Relaxed structures: GaAs/In0.25Al0.125Ga0.625As on In0.125Al0.875As(001)

Each layer is strained to the substrate's lattice, and an alloy is one quasirandom cell.

A superlattice of the two layers (Al4As48Ga37In7), relaxed in r2SCAN:
96
Lattice="8.0865 0 0 0 8.0865 0 0 0 34.1795" pbc="T T T"
Ga 0.017 4.062 0.716
Ga 4.026 4.062 0.718
Ga 0.016 8.065 0.666
Ga 4.027 8.066 0.671
As 6.065 4.047 2.085
As 2.021 4.066 2.123
As 2.02 8.062 2.09
As 6.066 8.081 2.052
Ga 2.021 2.016 3.472
Ga 6.065 2.016 3.464
Ga 2.021 6.071 3.514
Ga 6.065 6.07 3.472
As 4.045 2.018 4.866
As 8.084 2.018 4.866
As 4.053 6.068 4.882
As 8.077 6.068 4.882
Ga 4.046 0.003 6.268
Ga 8.083 0.003 6.267
Ga 4.046 4.04 6.267
Ga 8.084 4.041 6.267
As 2.021 0.001 7.655
As 6.065 0.002 7.659
As 2.021 4.043 7.663
As 6.065 4.041 7.667
Ga 2.021 2.016 9.054
Ga 6.065 2.016 9.053
Ga 2.021 6.071 9.055
Ga 6.065 6.071 9.054
As 4.046 2.01 10.443
As 8.084 2.01 10.446
As 4.044 6.076 10.449
As 8.085 6.077 10.451
Ga 4.047 4.04 11.814
Ga 8.083 4.04 11.818
Ga 4.046 0.004 11.863
Ga 8.084 0.004 11.867
As 2.023 4.034 13.188
As 6.063 4.041 13.207
As 2.024 0.012 13.262
As 6.063 0.004 13.278
Ga 2.024 2.057 14.638
Ga 6.061 2.056 14.648
Ga 2.025 6.033 14.592
Ga 6.061 6.034 14.635
As 0.004 2.107 16.031
As 4.038 2.117 16.046
As 0.022 5.985 15.987
As 4.02 5.971 16.003
Ga 0.021 4.068 17.486
Al 4.019 4.067 17.523
In 0.029 8.068 17.532
In 4.013 8.068 17.534
As 6.082 4.137 18.865
As 1.998 4.041 18.965
As 6.066 7.984 19.085
As 2.019 0.003 19.189
Al 1.994 2.076 20.475
In 6.091 2.079 20.457
Ga 2.001 6.008 20.47
Ga 6.091 6 20.459
As 4.049 5.952 21.823
As 3.95 2.131 21.901
As 0 6.044 21.918
As 0.09 2.026 21.999
Ga 4.031 4.059 23.35
In 4.033 8.066 23.346
Ga 0.011 4.053 23.355
Ga 0.012 8.065 23.37
As 6.065 4.045 24.731
As 2.021 4.058 24.748
As 6.154 -0.001 24.859
As 1.933 8.078 24.877
Ga 2.005 2.074 26.195
Ga 6.083 2.071 26.196
Ga 2.005 6.019 26.192
Ga 6.084 6.018 26.193
As 0.002 2.131 27.615
As 4.042 2.116 27.577
As 0.013 5.957 27.591
As 4.032 5.973 27.551
Ga 0.016 4.061 29.109
Al 4.025 4.062 29.065
In 0.024 8.073 29.088
In 4.019 8.073 29.076
As 2.034 4.039 30.544
As 6.052 4.133 30.456
As 6.062 7.99 30.64
As 2.025 0.006 30.73
Al 2.023 2.063 32.039
In 6.062 2.067 32.036
Ga 2.024 6.022 32.028
Ga 6.063 6.015 32.027
As 0.001 6.034 33.434
As 4.043 6.037 33.44
As 0.095 2.046 33.524
As 3.947 2.045 33.529
